Relaxed structures from a DFT study of Ag on Zn's site at the intrinsic stacking fault on (111) in ZnTe (F-43m)

They can include metastable forms and reference structures, such as a clean host or a free molecule. Learned potentials proposed many of the starting structures, and made any amorphous part.

A guest at one site (AgTe96Zn95, charge -1), relaxed in r2SCAN:
192
Lattice="12.9704 -7.4884 0 0 14.9769 0 0 0 28.2747" pbc="T T T"
Te 6.485 -3.744 2.626
Te 10.816 -3.749 2.621
Te 4.315 -0.003 2.621
Te 8.647 0.001 2.63
Te 2.154 3.739 2.621
Te 6.485 3.745 2.626
Te 10.809 3.754 2.621
Te 0 7.489 2.626
Te 4.323 7.489 2.63
Te 8.655 7.485 2.621
Te 2.161 11.242 2.621
Te 0 0.001 2.73
Zn 8.654 -4.996 3.493
Zn 10.809 -1.259 3.498
Zn 2.143 -1.237 3.533
Zn 6.475 -1.242 3.498
Zn 0 2.475 3.533
Zn 4.316 2.493 3.493
Zn 8.657 2.503 3.498
Zn 2.161 6.229 3.498
Zn 6.496 6.246 3.498
Zn 10.827 6.252 3.533
Zn 0 9.994 3.493
Zn 4.314 9.992 3.497
Te 8.65 -4.993 6.154
Te 2.177 -1.256 6.19
Te 6.487 -1.25 6.157
Te 10.81 -1.245 6.157
Te 0 2.514 6.19
Te 4.321 2.495 6.154
Te 8.644 2.497 6.157
Te 2.16 6.243 6.157
Te 6.484 6.238 6.157
Te 10.794 6.232 6.19
Te 0 9.988 6.154
Te 4.327 9.985 6.157
Zn 10.811 -6.241 7.041
Zn 8.65 -2.497 7.032
Zn 2.16 1.247 7.041
Zn 6.482 1.247 7.032
Zn 10.809 1.252 7.032
Zn 4.321 4.991 7.032
Zn 2.162 8.741 7.032
Zn 6.488 8.735 7.032
Zn 0 12.484 7.041
Zn 4.333 -2.501 7.054
Zn 0 5.004 7.053
Zn 8.638 4.987 7.053
Te 10.807 -6.239 9.696
Te 4.33 -2.5 9.703
Te 8.648 -2.496 9.687
Te 2.163 1.249 9.696
Te 6.484 1.248 9.687
Te 10.808 1.25 9.687
Te 0 5.001 9.703
Te 4.322 4.992 9.687
Te 8.64 4.989 9.703
Te 2.162 8.738 9.687
Te 6.486 8.736 9.687
Te 0 12.479 9.696
Zn 6.492 -3.748 10.581
Zn 10.809 -3.743 10.578
Zn 0 0.001 10.577
Zn 4.325 0 10.578
Zn 8.647 0.001 10.573
Zn 2.162 3.746 10.578
Zn 6.479 3.741 10.581
Zn 10.808 3.744 10.578
Zn 0 7.497 10.581
Zn 4.324 7.489 10.573
Zn 8.646 7.489 10.578
Zn 2.163 11.232 10.578
Te 6.488 -3.745 13.238
Te 10.808 -3.744 13.236
Te 0 0 13.236
Te 4.324 0.001 13.236
Te 8.647 0 13.233
Te 2.163 3.745 13.236
Te 6.482 3.743 13.238
Te 10.809 3.744 13.236
Te 0 7.492 13.238
Te 4.323 7.489 13.233
Te 8.646 7.49 13.236
Te 2.161 11.232 13.236
Zn 10.809 -6.24 14.13
Zn 4.323 -2.496 14.125
Zn 8.648 -2.494 14.131
Zn 2.161 1.248 14.13
Zn 6.486 1.247 14.131
Zn 10.807 1.249 14.131
Zn 0 4.993 14.125
Zn 4.322 4.994 14.131
Zn 8.647 4.993 14.125
Zn 2.163 8.737 14.131
Zn 6.484 8.735 14.131
Zn 0 12.481 14.13
Te 10.809 -6.24 16.782
Te 4.321 -2.494 16.777
Te 8.647 -2.495 16.783
Te 2.161 1.248 16.782
Te 6.486 1.248 16.783
Te 10.808 1.248 16.783
Te 0 4.99 16.777
Te 4.324 4.994 16.783
Te 8.65 4.994 16.777
Te 2.162 8.737 16.783
Te 6.485 8.737 16.783
Te 0 12.482 16.782
Zn 6.481 -3.741 17.668
Zn 10.81 -3.744 17.674
Zn 0 0.001 17.679
Zn 4.323 0 17.674
Zn 8.647 0.001 17.678
Zn 2.161 3.744 17.674
Zn 6.49 3.748 17.668
Zn 10.809 3.746 17.674
Zn 0 7.484 17.668
Zn 4.324 7.489 17.678
Zn 8.648 7.489 17.674
Zn 2.162 11.234 17.674
Te 6.474 -3.737 20.305
Te 10.809 -3.747 20.312
Te 0 0.001 20.317
Te 4.32 0.002 20.312
Te 8.647 0.001 20.318
Te 2.162 3.741 20.312
Te 10.812 3.747 20.312
Te 6.496 3.751 20.305
Te 0 7.476 20.305
Te 4.323 7.489 20.318
Te 8.65 7.49 20.312
Te 2.159 11.235 20.312
Zn 8.635 -4.985 21.187
Zn 10.808 -1.254 21.205
Zn 2.16 -1.247 21.218
Zn 6.48 -1.243 21.205
Zn 0 2.495 21.218
Zn 4.336 2.504 21.187
Zn 8.653 2.499 21.205
Zn 2.163 6.235 21.205
Zn 6.49 6.245 21.205
Zn 10.81 6.242 21.218
Zn 0 9.971 21.187
Zn 4.318 9.987 21.205
Te 8.626 -4.98 23.817
Te 10.808 -1.259 23.845
Te 6.476 -1.241 23.845
Te 4.344 2.509 23.818
Te 8.657 2.501 23.845
Te 2.163 6.23 23.845
Te 6.494 6.247 23.845
Te 0 9.961 23.818
Te 4.313 9.99 23.845
Te 2.152 -1.242 23.851
Te 0 2.485 23.851
Te 10.818 6.247 23.851
Zn 10.779 -6.222 24.742
Zn 4.309 -2.487 24.739
Zn 8.636 -2.495 24.729
Zn 10.813 1.239 24.729
Zn 2.191 1.266 24.742
Zn 6.491 1.258 24.729
Zn 0 4.976 24.739
Zn 4.335 4.994 24.729
Zn 8.661 5.001 24.739
Zn 2.157 8.727 24.729
Zn 6.479 8.746 24.729
Zn 0 12.447 24.742
Te 10.735 -6.197 27.341
Te 2.235 1.291 27.341
Te 0 12.397 27.341
Te 4.307 -2.486 27.38
Te 8.623 -2.48 27.371
Te 10.806 1.22 27.371
Te 6.511 1.261 27.371
Te 0 4.974 27.38
Te 4.347 5.009 27.371
Te 8.663 5.003 27.38
Te 2.164 8.709 27.371
Te 6.459 8.749 27.371
Zn 10.778 -3.755 28.232
Zn 6.466 -3.733 28.246
Zn 4.329 0.033 28.232
Zn 2.192 3.734 28.232
Zn 10.833 3.724 28.232
Zn 6.504 3.756 28.246
Zn 0 7.467 28.246
Zn 8.641 7.521 28.232
Zn 2.137 11.213 28.232
Ag -0.001 0.001 28.264
Zn 8.647 0.001 28.252
Zn 4.323 7.489 28.252
